Relaxed structures: MgS0.625Se0.125Te0.25/Zn0.5625Cd0.4375S on GaAs(001)

Each layer is strained to the substrate's lattice, and an alloy is one quasirandom cell.

A superlattice of the two layers (Cd11Mg24S41Se2Te5Zn13), relaxed in r2SCAN:
96
Lattice="7.9917 0 0 0 7.9917 0 0 0 34.9148" pbc="T T T"
Mg 0.164 3.975 0.799
Mg 3.828 3.976 0.779
Mg 0.004 0.018 1.004
Mg 3.99 0.018 0.957
S 2.011 0.002 2.398
S 5.979 0.005 2.427
S 2.004 4.001 2.386
Te 5.985 3.98 2.412
Mg 2.01 2 3.801
Mg 2.002 6 3.816
Mg 5.98 1.83 4.044
Mg 5.988 6.153 4.037
S 0.08 1.961 5.308
S 3.913 1.96 5.349
S 0.076 6.035 5.351
S 3.918 6.033 5.362
Mg 0.102 3.975 6.703
Mg 3.89 3.99 6.732
Mg 0.176 0.03 6.799
Mg 3.817 0.009 6.83
S 1.982 0.056 8.423
Te 6.006 0.069 8.436
Se 1.984 3.928 8.42
Te 6.004 3.934 8.43
Mg 1.895 6.058 9.805
Mg 2.008 1.911 10.058
Mg 6.111 5.993 10.141
Mg 5.987 2.005 10.377
S 0.093 1.964 11.648
Se 0.112 6.048 11.649
S 3.909 1.943 11.68
Te 3.9 6.046 11.654
Mg 0.208 3.945 13.07
Mg 0.025 0.072 13.231
Mg 3.804 3.836 13.192
Mg 3.991 0.155 13.379
S 1.955 0.04 14.742
S 6.05 0.027 14.73
Te 6.034 3.993 14.713
S 1.968 3.97 14.768
Mg 1.947 1.989 16.204
Mg 1.97 6.016 16.15
Mg 6.042 1.846 16.343
Mg 6.036 6.168 16.336
S 3.958 1.881 17.586
S 3.946 6.125 17.599
S 0.04 1.995 17.739
S 0.066 5.998 17.732
Zn 0.049 0.008 19.01
Zn 3.95 0.02 18.989
Zn 0.03 3.983 19.044
Cd 3.971 3.995 18.988
S 5.987 -0.001 20.189
S 2.006 0.085 20.33
S 6.099 4.009 20.368
S 1.9 3.883 20.474
Zn 1.976 1.923 21.788
Cd 5.998 1.937 21.824
Cd 1.986 6.033 21.832
Cd 6.003 6.07 21.832
S 0.124 1.862 23.225
S 3.859 1.878 23.206
S 3.994 6.103 23.371
S 7.99 6.102 23.388
Zn 0.034 0.036 24.694
Zn 3.949 0.043 24.692
Cd 0.048 3.932 24.691
Cd 3.945 3.939 24.695
S 5.999 0.129 25.917
S 1.979 0.007 26.048
S 5.994 3.872 26.161
S 1.995 3.997 26.297
Zn 1.975 1.931 27.438
Zn 6.019 1.925 27.427
Zn 1.972 6.07 27.441
Cd 6.022 6.067 27.43
S 3.999 1.858 28.652
S 0 1.97 28.752
S 3.876 6.12 28.783
S 0.122 6.007 28.881
Zn 0.025 0.035 30.107
Zn 3.968 0.038 30.107
Zn 0.039 3.95 30.093
Cd 3.946 3.945 30.084
S 5.992 0.009 31.326
S 1.996 0.139 31.419
S 6.106 3.994 31.41
S 1.878 3.864 31.554
Zn 1.969 1.941 32.916
Cd 6.012 1.977 32.936
Cd 6.016 6.023 32.915
Cd 1.976 6.052 32.858
S 3.865 1.951 34.322
S 0.125 1.933 34.374
S 3.975 6.038 34.416
S 0.022 6.05 34.467
